Relaxed structures: amorphous Si32Te50S18

A learned potential made each cell by melting and quenching, and DFT then relaxed it at 0 K.

A cell of the glass, with its volume free (18 S, 32 Si and 50 Te atoms), relaxed in r2SCAN+rVV10:
100
Lattice="14.841 0 0 0 14.841 0 0 0 14.841" pbc="T T T"
Si 0.877 7.847 0.123
S 6.332 10.712 0.15
Si 9.669 8.981 0.21
Si 4.223 10.31 0.21
Te 6.197 6.92 0.644
Te 1.447 3.535 0.908
S 2.544 6.746 0.946
Si 1.911 12.98 0.866
Te 9.489 2.076 0.975
Si 7.517 0.488 1.214
Si 4.123 8.198 1.281
Si 0.792 1.174 1.408
S 0.234 9.404 1.425
S 2.613 0.026 1.559
Te 14.362 12.641 1.634
Te 9.986 6.941 1.693
Te 10.514 10.856 1.658
S 3.445 11.69 1.669
Si 12.496 6.718 1.831
S 8.007 13.512 2.318
S 6.217 1.333 2.746
Te 12.881 4.444 2.933
Si 13.796 8.404 2.868
S 14.594 1.283 3.256
Te 11.409 13.985 3.342
Si 13.888 14.096 3.628
Te 3.729 8.664 3.773
Te 7.669 10.202 3.843
Si 6.912 14.485 3.856
Te 12.712 10.1 4.387
Te 2.235 4.354 4.498
S 9.48 4.529 4.6
Te 0.272 7.158 4.621
Si 5.319 10.436 4.59
Te 4.687 13.079 4.569
Te 3.096 1.786 4.833
Si 11.551 4.249 5.098
Te 1.585 11.151 5.121
Te 6.477 6.516 5.503
Si 14.754 9.39 5.764
Te 0.198 13.463 5.836
Te 8.225 0.372 5.857
Te 11.539 1.896 5.934
Si 7.746 8.692 5.889
Te 10.18 13.284 6.112
Te 5.361 2.605 6.191
Si 8.765 5.763 6.209
Te 10.084 7.911 6.319
Te 14.127 1.718 6.905
Te 12.524 5.624 6.995
Si 5.289 10.361 6.96
Te 1.998 4.898 7.227
Te 4.939 12.852 7.333
Te 3.65 8.535 7.606
S 7.223 9.797 7.653
S 12.331 11.568 7.936
Si 3.64 3.134 7.979
Te 14.37 8.518 8.115
Te 8.59 4.581 8.426
Te 2.539 0.978 8.722
Si 11.043 4.828 8.908
Te 8.964 13.054 8.89
Si 13.691 12.721 9.124
Te 13.328 0.326 9.207
S 0.889 12.073 9.179
Si 10.914 11.736 9.585
Si 0.736 9.999 9.725
S 11.643 2.98 9.819
S 4.452 3.808 9.849
Si 2.959 9.215 9.918
S 10.542 9.642 10.015
S 5.759 0.581 10.583
Si 3.998 1.824 10.57
Te 11.728 6.357 10.813
Te 4.389 10.999 10.966
Te 2.901 7.167 11.418
Te 12.475 12.72 11.353
Te 0.158 4.042 11.481
Si 12.444 4.045 11.491
Te 9.24 1.019 11.679
Te 14.274 9.457 11.816
Te 7.415 8.479 11.867
Si 9.61 9.726 11.93
Si 6.838 1.299 12.311
Te 8.626 4.915 12.685
Te 8.749 11.925 12.791
Si 1.579 8.757 12.881
Te 3.258 1.764 12.969
Si 3.008 10.64 13.065
Te 6.209 3.621 13.174
Te 1.72 12.78 13.212
S 10.944 8.825 13.333
Si 0.899 2.611 13.409
Si 9.771 2.806 13.379
S 11.902 3.209 13.384
Te 6.195 14.475 14.113
Te 14.319 0.635 14.161
Si 7.343 8.895 14.376
Te 13.736 6.356 14.468
Te 10.605 12.876 14.576

A cell of the glass, with its volume free (18 S, 32 Si and 50 Te atoms), relaxed in r2SCAN+rVV10:
100
Lattice="15.2186 0 0 0 15.2186 0 0 0 15.2186" pbc="T T T"
Te 10.914 0.73 0.109
Te 1.868 9.062 0.274
Si 3.583 13.047 0.668
Si 14.911 14.383 0.849
Si 8.9 14.51 0.79
Si 10.056 5.631 1.059
S 8.847 3.903 1.523
Te 10.142 10.791 1.513
Te 1.247 12.562 1.578
S 13.817 8.676 1.731
Te 5.248 11.435 1.696
Te 14.94 1.51 1.778
Te 12.838 13.482 2.035
Te 4.268 15.099 2.006
Si 0.633 8.558 2.403
Te 11.035 6.878 2.998
Si 5.985 13.503 2.998
Te 5.805 2.854 3.116
S 7.163 6.577 3.099
Si 7.688 4.504 3.238
Te 8.406 14.25 3.234
Te 8.16 10.072 3.311
Si 13.353 0.334 3.382
Te 1.383 6.368 3.397
Te 11.403 1.866 4.016
Si 8.923 6.663 4.341
Te 0.905 10.039 4.465
S 11.699 9.775 4.736
S 8.807 4.618 5.055
S 14.334 14.712 5.086
Si 9.645 9.767 5.318
Si 0.746 7.711 5.441
Te 5.651 12.934 5.435
Si 5.782 2.053 5.507
Te 0.512 3.118 5.528
S 8.9 7.885 6.092
Te 13.696 7.002 6.295
Si 5.044 15.212 6.342
Si 14.307 1.203 6.365
Te 8.078 1.508 6.413
Si 12.099 1.856 6.443
Si 12.724 9.313 6.598
Te 4.339 8.651 6.663
Te 2.604 15.009 6.681
Te 4.35 3.724 6.814
Te 9.182 11.693 6.854
Te 14.246 11.305 7.007
Si 2.329 2.258 7.081
S 11.963 3.716 7.509
Te 2.078 7.346 7.517
S 11.05 0.602 7.859
Si 6.571 0.413 8.135
S 11.435 8.951 8.257
Te 14.785 0.399 8.683
Si 10.766 10.956 8.672
Si 4.692 9.857 8.85
Te 4.191 12.364 8.925
S 7.643 13.938 8.945
Si 11.115 2.432 9.001
S 6.788 9.392 9.022
Si 1.18 2.292 9.132
Te 0.075 4.54 9.247
Te 12.83 12.238 9.238
S 9.221 3.347 9.266
Te 5.859 1.983 10.02
Si 6.291 12.817 10.238
Si 7.309 10.717 10.611
Si 8.219 2.267 10.817
Te 6.223 6.151 10.784
Te 3.297 8.994 10.772
Te 9.789 10.938 10.988
Te 12.298 6.066 11.094
Te 12.329 1.999 11.195
Si 13.802 4.045 11.176
Te 2.271 1.523 11.263
Te 9.214 0.072 11.645
S 2.6 5.373 11.782
Si 5.393 8.241 11.944
S 6.685 9.857 12.505
Te 6.184 13.955 12.523
Si 1.758 3.59 12.64
Si 4.586 5.533 12.619
Te 0.42 12.217 12.823
Te 8.491 3.761 12.857
S 14.867 3.788 13.043
Te 3.602 12.916 13.345
Si 12.54 6.577 13.54
Te 14.774 14.69 13.578
Si 9.043 1.457 13.786
S 14.603 7.167 13.776
S 4.74 7.359 13.778
Te 5.244 3.502 13.944
Te 13.391 10.854 13.892
Te 11.03 8.549 13.993
Te 8.763 7.129 14.728
Te 8.768 12.235 14.869
Te 2.621 3.229 14.957
Si 14.616 8.925 14.978
Te 7.049 0.75 15.129
Te 12.077 4.637 15.108

A cell of the glass, with its volume free (18 S, 32 Si and 50 Te atoms), relaxed in r2SCAN+rVV10:
100
Lattice="14.874 0 0 0 14.874 0 0 0 14.874" pbc="T T T"
S 0.542 7.734 0.329
Si 10.657 3.323 0.394
Si 14.428 5.871 0.712
Te 14.559 11.469 0.717
Si 1.015 0.669 0.815
Te 3.708 10.336 0.812
Si 5.063 4.558 0.934
Te 7.722 14.14 0.945
Si 1.819 2.869 1.111
Te 6.513 11.348 1.113
Si 12.18 6.28 1.307
Te 11.907 8.773 1.324
Te 8.476 3.216 1.638
Si 14.404 9.124 1.629
Si 3.138 12.539 1.847
Te 12.167 2.056 1.942
Te 4.132 2.499 2.031
Te 8.297 9.352 2.08
Te 0.578 4.507 2.592
Te 5.963 6.216 2.611
Si 0.961 12.397 2.683
Te 10.953 12.488 3.055
Te 0.334 14.793 3.138
S 4.599 13.395 3.211
Si 5.806 11.659 3.601
Te 11.782 5.461 3.67
Te 0.761 8.742 3.793
Si 9.136 10.894 3.885
Te 3.73 6.122 4.239
Te 9.464 6.829 4.369
Si 0.768 11.121 4.626
S 7.63 12.278 4.555
Te 4.663 9.79 4.767
Si 11.989 13.055 5.278
Te 12.495 0.686 5.539
Te 8.325 1.134 5.563
Te 9.92 9.221 5.682
Te 13.621 11.378 6.145
Te 2.789 11.583 6.106
Te 4.624 0.22 6.297
Te 1.707 2.746 6.257
Si 4.549 5.793 6.561
Si 10.377 0.495 6.853
Te 13.157 6.967 6.966
Te 12.678 4.233 7.125
S 6.373 6.793 7.132
Te 10.383 12.867 7.248
S 5.017 3.866 7.346
Te 2.456 7.028 7.326
Si 6.841 0.482 7.481
Te 0.986 13.804 7.544
S 8.598 4.313 7.609
Si 2.541 0.819 7.72
Si 0.098 3.66 7.969
Te 6.223 12.982 8.017
Si 6.654 4.956 8.192
S 10.6 1.567 8.702
Si 1.129 5.552 8.907
Te 14.845 9.5 8.876
Si 8.86 2.761 9.033
Te 10.626 7.658 9.116
Te 8.193 11.037 9.229
S 7.048 1.626 9.275
Si 14.235 7.09 9.28
S 3.428 1.407 9.606
S 5.14 8.778 9.59
Te 3.158 11.842 9.912
Te 14.542 2.181 9.974
S 6.2 5.214 10.28
S 2.463 4.811 10.417
Te 12.045 11.844 10.424
Si 2.04 2.709 10.592
Si 6.888 9.377 10.694
S 9.348 3.645 10.901
Te 12.412 6.396 10.863
Si 3.927 9.769 11.1
Si 9.638 12.002 11.203
Te 8.836 7.923 11.339
Si 0.243 10.076 11.316
Te 1.092 12.393 11.615
Si 7.411 4.129 11.669
Te 8.745 14.298 11.698
Te 2.012 8.423 12.103
Te 12.887 10.147 12.503
S 2.521 2.211 12.609
Te 6.375 2.148 12.849
Te 5.774 10.144 12.798
Te 14.457 4.596 13.395
S 7.722 5.394 13.366
Te 9.334 10.893 13.45
S 10.786 2.089 13.518
Te 14.324 0.284 13.734
Si 1.952 3.859 13.871
Si 9.256 13.417 14.02
Te 3.627 5.717 14.086
S 11.362 13.611 14.487
Si 6.933 3.832 14.628
S 10.989 5.367 14.638
Si 12.027 0.755 14.653
Te 2.951 14.174 14.809

A cell of the glass, with its volume free (18 S, 32 Si and 50 Te atoms), relaxed in r2SCAN+rVV10:
100
Lattice="14.9995 0 0 0 14.9995 0 0 0 14.9995" pbc="T T T"
S 9.254 11.79 0.258
Te 12.508 5.639 0.466
S 3.202 13.818 0.791
Te 4.937 3.326 0.969
Si 14.907 5.258 1.092
Te 12.557 10.014 1.159
Si 2.862 11.73 1.185
Te 8.084 8.185 1.545
Si 10.9 11.84 1.662
Te 12.018 14.075 1.931
Te 4.959 10.774 2.094
Te 7.881 0.147 2.269
S 1.117 11.29 2.328
Te 0.946 7.183 2.355
Te 0.196 3.379 2.753
Si 5.446 4.496 3.124
Te 4.637 6.861 3.136
Si 10.13 14.914 3.396
Si 7.11 7.212 3.712
Te 7.824 4.733 3.796
Te 9.833 11.001 3.805
Si 1.05 5.352 4.072
S 4.31 3.241 4.449
Si 1.623 11.335 4.415
Te 11.051 1.943 4.582
Te 14.322 10.426 4.923
S 6.289 12.635 4.864
Si 10.171 13.182 5.015
Te 2.51 13.646 5.035
Te 3.54 9.882 5.24
Si 2.829 4.463 5.327
S 14.737 6.011 5.656
Te 7.378 8.594 5.675
S 12.194 13.357 5.742
Si 4.426 12.169 5.809
Si 12.158 0.418 6.287
S 1.721 2.848 6.253
S 14.276 0.847 6.45
Te 5.943 0.939 6.465
Te 11.958 7.991 6.675
Si 6.734 13.565 6.747
Te 3.489 6.346 6.866
Si 14.056 9.318 7.144
Te 8.841 5.702 7.302
Si 1.007 6.424 7.324
Te 9.13 13.118 7.32
Te 12.311 3.624 8.145
S 0.708 8.38 8.147
Si 1.705 3.313 8.33
Te 5.122 12.339 8.257
Te 1.155 13.057 8.262
Si 14.774 0.208 8.437
Si 11.486 1.248 8.354
Te 4.449 0.889 8.809
S 0.484 4.993 8.845
Te 9.1 1.643 8.928
Si 9.939 4.04 8.88
Te 13.111 10.829 8.977
Si 11.727 8.682 9.087
Te 4.08 3.583 9.18
S 0.89 1.719 9.51
Si 8.527 6.826 9.524
S 6.403 7.12 9.725
Te 9.367 9.199 9.734
S 12.705 6.997 9.999
Te 12.797 14.799 9.973
Te 0.696 12.093 10.802
Te 9.547 5.154 11.117
Te 2.225 6.662 11.143
S 4.123 9.858 11.496
Te 6.833 14.754 11.499
Si 6.035 6.755 11.786
Te 7.86 12.215 11.82
Te 13.026 3.166 11.901
Te 3.072 13.306 11.969
Si 12.883 7.308 12.102
Te 5.717 4.298 12.332
Si 4.045 7.818 12.302
Te 11.83 11.86 12.334
Te 14.611 8.973 12.847
S 7.57 7.602 13.028
S 11.13 8.136 13.028
Si 13.503 5.29 13.166
Si 3.936 11.126 13.171
Si 9.771 12.769 13.437
Te 10.16 0.279 13.501
Si 12.37 9.775 13.671
Te 1.808 1.698 13.816
Te 1.008 5.136 13.759
Te 5.993 0.636 13.958
Te 14.026 1.536 13.968
Si 1.872 14.187 14.154
S 2.274 10.647 14.416
Te 14.619 13.319 14.415
Te 6.014 11.421 14.549
Si 6.685 4.588 14.651
Te 4.15 7.524 14.831
Te 9.01 3.597 14.945
Si 6.647 6.96 14.868
Si 8.298 1.175 14.958

A cell of the glass, with its volume free (18 S, 32 Si and 50 Te atoms), relaxed in r2SCAN+rVV10:
100
Lattice="14.9155 0 0 0 14.9155 0 0 0 14.9155" pbc="T T T"
Si 9.886 12.686 0.217
Te 13.262 9.395 0.31
Te 6.452 9.417 0.422
Si 0.06 4.488 0.528
Te 12.545 5.642 0.452
S 8.804 14.554 0.51
Te 7.613 5.617 0.625
Si 0.785 13.051 0.925
Te 3.231 2.96 1.001
Te 4.29 14.867 1.006
Te 2.046 5.642 1.368
Si 1.143 1.647 1.549
S 9.543 11.173 1.67
Si 13.444 12.932 1.674
S 14.385 2.944 1.897
Si 12.934 7.637 2.053
Te 8.045 8.201 2.257
Te 9.73 2.828 2.399
Si 2.439 13.797 2.407
Te 12.454 0.187 2.507
Si 8.953 0.402 2.518
Te 6.524 0.684 3.348
Te 5.922 4.406 3.335
S 11.217 7.713 3.307
S 1.355 0.495 3.364
Te 13.033 11.138 3.402
Te 5.686 11.479 3.385
Si 10.575 11.767 3.438
S 14.442 7.258 3.508
Te 1.996 9.853 3.521
Si 3.24 12.022 3.78
Si 10.381 14.043 3.923
Si 8.201 3.701 4.245
Si 6.264 13.497 4.746
Si 12.717 7.246 4.78
Te 5.23 7.647 4.835
S 8.988 5.57 4.908
Te 9.259 10.654 5.3
Te 4.289 3.673 5.479
S 12.584 5.265 5.527
Te 12.125 14.872 5.481
Si 3.16 8.904 5.601
Si 2.964 12.513 6.018
Te 8.489 13.224 6.004
Te 0.518 12.976 6.106
Te 7.996 2.09 6.184
S 12.853 8.815 6.197
Te 4.488 14.503 6.237
Si 10.582 5.167 6.289
Si 4.144 6.02 6.421
Te 1.811 7.029 6.646
Te 10.549 2.869 7.286
Te 3.771 10.604 7.373
Te 0.104 0.719 7.486
S 10.16 6.793 7.621
Si 11.773 8.135 7.936
Te 11.191 14.261 8.295
S 6.027 8.232 8.542
Si 5.179 6.245 8.563
Te 13.64 3.057 8.707
Te 7.234 4.81 8.829
Te 14.559 11.747 8.859
Si 13.591 14.137 8.992
Te 4.516 1.808 9.247
Te 10.482 9.889 9.167
S 6.796 13.744 9.193
S 13.28 7.62 9.346
S 3.725 5.916 10.136
Te 2.989 13.155 10.079
Si 5.101 14.488 10.294
Si 6.456 2.975 10.37
Te 8.729 1.868 10.53
Si 6.001 8.609 10.645
Si 12.272 8.977 10.693
Si 14 2.009 10.93
S 5.951 10.731 10.931
Si 7.952 14.42 10.878
S 13.79 14.789 11.044
Te 2.281 9.292 11.064
Te 10.021 13.049 11.301
Si 4.103 7.587 11.44
Si 3.895 11.187 11.44
Te 13.642 10.868 11.535
Te 1.412 2.748 11.737
Te 7.837 7.436 11.886
Te 0.214 6.51 12.327
S 11.446 7.808 12.331
Te 5.3 3.504 12.539
Te 6.126 14.373 12.62
Te 12.516 3.047 12.708
Si 14.761 4.123 13.126
Te 8.775 11.459 13.244
S 4.282 7.072 13.512
Si 13.162 7.459 13.553
Te 4.027 11.903 13.893
Si 6.4 7.284 13.955
Te 7.286 2.969 14.293
Te 12.26 12.987 14.349
Te 0.682 0.208 14.411
Te 1.481 10.966 14.583

A cell of the glass, with its volume free (18 S, 32 Si and 50 Te atoms), relaxed in r2SCAN+rVV10:
100
Lattice="15.2393 0 0 0 15.2393 0 0 0 15.2393" pbc="T T T"
Si 6.434 2.851 0.074
Te 2.785 13.53 0.239
S 5.479 6.328 0.289
Te 0.76 1.943 0.429
S 7.831 14.209 0.412
Te 0.723 11.71 0.541
Si 9.237 10.874 0.681
Te 5.286 11.263 0.69
S 9.048 5.9 0.897
Te 7.283 9.269 0.925
Te 11.385 9.687 1.24
Si 3.112 2.263 1.335
Te 8.411 2.008 1.355
Si 5.48 4.554 1.451
Si 8.834 12.901 1.805
S 3.414 4.303 1.913
Te 13.59 4.985 1.857
Si 8.489 4.338 2.284
S 14.323 8.514 2.434
Te 15.108 0.308 2.465
Te 11.179 13.607 2.484
Si 2.133 14.469 2.526
Te 3.164 8.934 2.711
Si 1.582 10.892 2.73
S 6.631 4.845 3.24
Si 11.65 11.235 3.231
Te 3.777 0.926 3.34
Si 14.354 6.697 3.544
Si 14.99 10.016 3.802
Te 10.431 3.935 3.867
Te 7.427 12.985 3.88
S 13.573 11.565 4.181
S 1.05 6.083 4.293
Te 2.269 12.733 4.314
Te 7.871 10.33 4.538
Te 10.499 7.617 4.59
Si 1.998 7.959 4.755
S 7.233 1.787 4.901
Si 10.369 10.171 4.898
Si 9.108 2.588 5.575
Te 12.93 6.857 5.615
S 0.581 9.307 5.651
Te 10.329 0.534 6.393
S 1.253 1.287 6.365
Te 3.742 7.451 6.499
Te 4.207 3.561 6.567
Te 4.332 10.177 6.576
Te 4.688 14.767 6.636
Si 6.503 2.553 6.782
S 11.06 10.788 6.834
Te 8.279 4.25 7.302
Te 8.031 8.209 7.289
Si 3.156 1.392 7.379
Te 13.33 3.039 7.66
Si 15.095 1.231 7.992
Si 9.348 10.262 8.004
Te 14.204 14.097 8.088
Si 6.278 9.854 8.169
Te 7.534 12.044 8.159
Si 11.47 1.511 8.424
Te 6.43 0.67 8.461
Te 3.445 12.411 9.037
S 1.796 8.95 9.374
Te 11.68 6 9.545
Si 2.804 1.313 9.725
Si 12.485 15.043 9.657
S 0.739 1.907 9.814
Te 9.842 2.358 10.185
S 10.803 13.822 10.17
Si 3.262 10.207 10.328
Te 5.479 9.005 10.365
Te 10.169 10.035 10.35
S 15.109 5.218 10.476
Te 3.454 5.618 10.482
Te 8.009 6.48 10.935
Si 10.231 7.575 10.903
Te 13.936 9.574 11.074
Te 3.348 14.457 11.055
Te 3.973 3.014 11.242
Si 1.005 8.574 11.341
Si 10.009 0.158 11.446
Si 13.284 5.698 11.459
Si 1.301 6.212 11.729
Te 13.574 0.751 11.76
Te 7.588 14.936 11.941
Si 13.061 7.752 12.511
Te 2.537 10.039 12.735
S 10.968 7.847 12.917
Te 7.325 3.969 13.219
Te 7.517 8.095 13.275
Te 5.684 11.939 13.313
Te 12.742 4.223 13.45
Te 11.446 0.254 13.482
Te 9.823 11.709 13.633
Si 7.829 13.207 13.748
Te 1.521 5.348 14.117
S 14.043 7.843 14.407
Te 4.51 1.371 14.657
Si 7.428 6.017 14.674
Si 14.316 5.729 14.756
